Relaxed structures: R-3m Bi2Te3(0001) on P63/mmc K3P(10-10)

7 cells of Bi2Te3(0001) on 2 of K3P(10-10), with [5-4-10] along [1-210]; the film is strained by −1.0% and −2.9% in the plane and +2.3% along its normal. The learned potential PET-MAD placed the film on the substrate, for up to three pairs of terminations. DFT then relaxed up to 6 Å on each side of the interface, with the rest of the substrate held and the rest of the film rigid, and the same atoms of each slab alone.

The interface (42 Bi, 60 K, 20 P and 63 Te atoms), relaxed in r2SCAN+rVV10:
185
Lattice="-11.2835 0 0 -5.6418 -9.967 0 0 0 69.12" pbc="T T F"
K -8.458 -2.489 6.583
K -2.816 -2.489 6.583
K -11.285 -9.231 8.11
K -5.644 -9.231 8.11
K -11.288 -5.723 8.102
K -5.646 -5.723 8.102
P -11.294 -2.496 8.353
P -5.652 -2.496 8.353
P -14.11 -7.479 9.731
P -8.468 -7.479 9.731
K -8.47 -4.197 9.902
K -2.828 -4.197 9.902
K -8.466 -0.791 9.909
K -2.824 -0.791 9.909
K -11.287 -7.477 11.402
K -5.645 -7.477 11.402
K -11.284 -2.501 11.567
K -5.642 -2.501 11.567
K -14.104 -9.159 13.136
K -8.463 -9.159 13.136
K -14.104 -5.792 13.136
K -8.463 -5.792 13.136
P -8.463 -2.492 13.136
P -2.821 -2.492 13.136
P -11.283 -7.475 14.765
P -5.642 -7.475 14.765
K -11.283 -4.175 14.765
K -5.642 -4.175 14.765
K -11.284 -0.808 14.765
K -5.642 -0.808 14.765
K -14.104 -7.475 16.394
K -8.463 -7.475 16.394
K -8.463 -2.492 16.394
K -2.821 -2.492 16.394
K -11.284 -9.159 18.022
K -5.642 -9.159 18.022
K -11.284 -5.792 18.022
K -5.642 -5.792 18.022
P -11.283 -2.492 18.022
P -5.642 -2.492 18.022
P -14.104 -7.475 19.651
P -8.463 -7.475 19.651
K -8.463 -4.175 19.651
K -2.821 -4.175 19.651
K -8.463 -0.808 19.651
K -2.821 -0.808 19.651
K -11.283 -7.475 21.28
K -5.642 -7.475 21.28
K -11.283 -2.492 21.28
K -5.642 -2.492 21.28
K -14.104 -9.159 22.908
K -8.463 -9.159 22.908
K -14.104 -5.792 22.908
K -8.463 -5.792 22.908
P -8.463 -2.492 22.908
P -2.821 -2.492 22.908
P -11.283 -7.475 24.537
P -5.642 -7.475 24.537
K -11.283 -4.175 24.537
K -5.642 -4.175 24.537
K -11.284 -0.808 24.537
K -5.642 -0.808 24.537
K -8.515 -7.33 26.006
K -14.041 -7.405 26.221
K -8.478 -2.541 26.38
K -2.81 -2.429 26.437
K -10.997 -9.239 27.704
K -5.752 -9.091 27.659
K -5.873 -5.675 27.659
P -5.679 -2.499 27.932
P -11.249 -2.3 27.934
K -11.238 -5.514 28.214
P -8.397 -7.437 29.068
P -14.076 -7.393 29.44
K -8.524 -0.793 29.799
K -3.43 -4.079 30.099
K -2.17 -0.705 30.181
K -8.407 -4.335 30.333
K -10.845 -8.108 30.886
K -5.858 -7.182 30.862
Te -13.961 -7.535 31.956
Te -5.8 -4.75 33.23
Te -13.068 -3.379 33.192
Te -9.01 -1.943 33.218
Te -4.996 -0.532 33.222
Te -6.602 -9.184 33.313
Te -9.794 -6.13 33.289
Bi -13.212 -9.653 34.726
Bi -12.486 -5.966 34.741
Bi -4.657 -7.25 34.779
Bi -9.041 -8.548 34.997
Bi -4.2 -2.87 35
Bi -11.425 -1.559 35.01
Bi -8.196 -4.264 35.102
Te -15.486 -9.522 36.965
Te -11.502 -8.089 36.969
Te -7.396 -6.684 36.99
Te -3.408 -5.261 36.973
Te -10.689 -3.877 37.014
Te -6.624 -2.346 37.013
Te -2.596 -0.971 36.986
Bi -6.657 -9.028 39.078
Bi -13.911 -7.604 39.078
Bi -9.881 -6.18 39.078
Bi -5.851 -4.756 39.078
Bi -13.105 -3.332 39.078
Bi -9.075 -1.908 39.078
Bi -5.045 -0.484 39.078
Te -9.089 -8.549 40.843
Te -5.059 -7.125 40.843
Te -12.313 -5.701 40.843
Te -8.283 -4.277 40.843
Te -4.253 -2.853 40.843
Te -11.507 -1.429 40.843
Te -7.477 -0.006 40.843
Te -15.498 -9.517 43.921
Te -11.469 -8.093 43.921
Te -7.439 -6.669 43.921
Te -3.409 -5.245 43.921
Te -10.663 -3.821 43.921
Te -6.633 -2.398 43.921
Te -2.603 -0.974 43.921
Bi -6.642 -9.035 45.683
Bi -13.896 -7.611 45.683
Bi -9.866 -6.187 45.683
Bi -5.836 -4.763 45.683
Bi -13.09 -3.34 45.683
Bi -9.06 -1.916 45.683
Bi -5.03 -0.492 45.683
Te -9.067 -8.558 47.765
Te -5.037 -7.135 47.765
Te -12.291 -5.711 47.765
Te -8.261 -4.287 47.765
Te -4.231 -2.863 47.765
Te -11.485 -1.439 47.765
Te -7.455 -0.015 47.765
Bi -15.523 -9.502 49.847
Bi -11.493 -8.079 49.847
Bi -7.463 -6.655 49.847
Bi -3.433 -5.231 49.847
Bi -10.687 -3.807 49.847
Bi -6.657 -2.383 49.847
Bi -2.627 -0.959 49.847
Te -6.671 -9.023 51.612
Te -13.924 -7.599 51.612
Te -9.895 -6.176 51.612
Te -5.865 -4.752 51.612
Te -13.118 -3.328 51.612
Te -9.089 -1.904 51.612
Te -5.059 -0.48 51.612
Te -9.051 -8.568 54.69
Te -5.021 -7.144 54.69
Te -12.275 -5.72 54.69
Te -8.245 -4.296 54.69
Te -4.215 -2.872 54.69
Te -11.469 -1.448 54.69
Te -7.439 -0.025 54.69
Bi -15.508 -9.51 56.452
Bi -11.478 -8.086 56.452
Bi -7.448 -6.662 56.452
Bi -3.418 -5.238 56.452
Bi -10.672 -3.814 56.452
Bi -6.642 -2.39 56.452
Bi -2.612 -0.966 56.452
Te -6.659 -9.023 58.527
Te -13.912 -7.599 58.527
Te -9.883 -6.175 58.527
Te -5.853 -4.751 58.527
Te -13.106 -3.327 58.527
Te -9.076 -1.903 58.527
Te -5.047 -0.479 58.527
Bi -13.122 -9.959 60.629
Bi -9.092 -8.535 60.629
Bi -5.062 -7.111 60.629
Bi -12.316 -5.687 60.629
Bi -8.286 -4.263 60.629
Bi -4.256 -2.839 60.629
Bi -11.51 -1.415 60.629
Te -15.557 -9.476 62.382
Te -11.527 -8.052 62.382
Te -7.497 -6.628 62.382
Te -3.467 -5.204 62.382
Te -10.721 -3.78 62.382
Te -6.691 -2.357 62.382
Te -2.661 -0.933 62.382

The strained slab of R-3m Bi2Te3(0001) alone (42 Bi and 63 Te atoms), relaxed in r2SCAN+rVV10:
105
Lattice="-11.2835 0 0 -5.6418 -9.967 0 0 0 43.2" pbc="T T F"
Te -6.626 -9.046 6.987
Te -13.882 -7.623 6.986
Te -9.853 -6.199 6.987
Te -5.821 -4.774 6.987
Te -13.074 -3.351 6.986
Te -9.046 -1.929 6.987
Te -5.016 -0.504 6.988
Bi -9.06 -8.564 8.738
Bi -5.03 -7.139 8.737
Bi -12.286 -5.716 8.737
Bi -8.255 -4.292 8.737
Bi -4.224 -2.868 8.737
Bi -11.478 -1.445 8.737
Bi -7.45 -0.021 8.737
Te -15.528 -9.502 10.837
Te -11.498 -8.079 10.837
Te -7.466 -6.655 10.836
Te -3.437 -5.23 10.836
Te -10.693 -3.808 10.837
Te -6.663 -2.384 10.836
Te -2.633 -0.96 10.836
Bi -6.681 -9.016 12.911
Bi -13.935 -7.593 12.911
Bi -9.905 -6.169 12.911
Bi -5.875 -4.745 12.911
Bi -13.129 -3.321 12.911
Bi -9.099 -1.897 12.911
Bi -5.069 -0.473 12.911
Te -13.142 -9.961 14.676
Te -9.112 -8.537 14.676
Te -5.082 -7.114 14.676
Te -12.336 -5.69 14.676
Te -8.306 -4.266 14.676
Te -4.277 -2.842 14.676
Te -11.53 -1.418 14.676
Te -15.522 -9.506 17.754
Te -11.492 -8.082 17.754
Te -7.462 -6.658 17.754
Te -3.433 -5.234 17.754
Te -10.686 -3.81 17.754
Te -6.656 -2.386 17.754
Te -2.627 -0.963 17.754
Bi -6.666 -9.024 19.516
Bi -13.919 -7.6 19.516
Bi -9.889 -6.176 19.516
Bi -5.86 -4.752 19.516
Bi -13.113 -3.328 19.516
Bi -9.084 -1.904 19.516
Bi -5.054 -0.481 19.516
Te -9.091 -8.547 21.598
Te -5.061 -7.123 21.598
Te -12.315 -5.699 21.598
Te -8.285 -4.276 21.598
Te -4.255 -2.852 21.598
Te -11.509 -1.428 21.598
Te -7.479 -0.004 21.598
Bi -15.547 -9.491 23.68
Bi -11.517 -8.067 23.68
Bi -7.487 -6.643 23.68
Bi -3.457 -5.219 23.68
Bi -10.711 -3.796 23.68
Bi -6.681 -2.372 23.68
Bi -2.651 -0.948 23.68
Te -6.694 -9.012 25.445
Te -13.948 -7.588 25.445
Te -9.918 -6.164 25.445
Te -5.888 -4.74 25.445
Te -13.142 -3.317 25.445
Te -9.112 -1.893 25.445
Te -5.082 -0.469 25.445
Te -9.074 -8.556 28.523
Te -5.045 -7.133 28.523
Te -12.298 -5.709 28.523
Te -8.268 -4.285 28.523
Te -4.239 -2.861 28.523
Te -11.492 -1.437 28.523
Te -7.462 -0.013 28.523
Bi -15.531 -9.498 30.284
Bi -11.501 -8.075 30.284
Bi -7.472 -6.651 30.284
Bi -3.442 -5.227 30.284
Bi -10.695 -3.803 30.284
Bi -6.666 -2.379 30.284
Bi -2.636 -0.955 30.284
Te -6.682 -9.011 32.359
Te -13.936 -7.587 32.359
Te -9.906 -6.164 32.359
Te -5.876 -4.74 32.359
Te -13.13 -3.316 32.359
Te -9.1 -1.892 32.359
Te -5.07 -0.468 32.359
Bi -13.146 -9.947 34.462
Bi -9.116 -8.523 34.462
Bi -5.086 -7.1 34.462
Bi -12.34 -5.676 34.462
Bi -8.31 -4.252 34.462
Bi -4.28 -2.828 34.462
Bi -11.534 -1.404 34.462
Te -15.581 -9.465 36.214
Te -11.551 -8.041 36.214
Te -7.521 -6.617 36.214
Te -3.491 -5.193 36.214
Te -10.745 -3.769 36.214
Te -6.715 -2.345 36.214
Te -2.685 -0.921 36.214
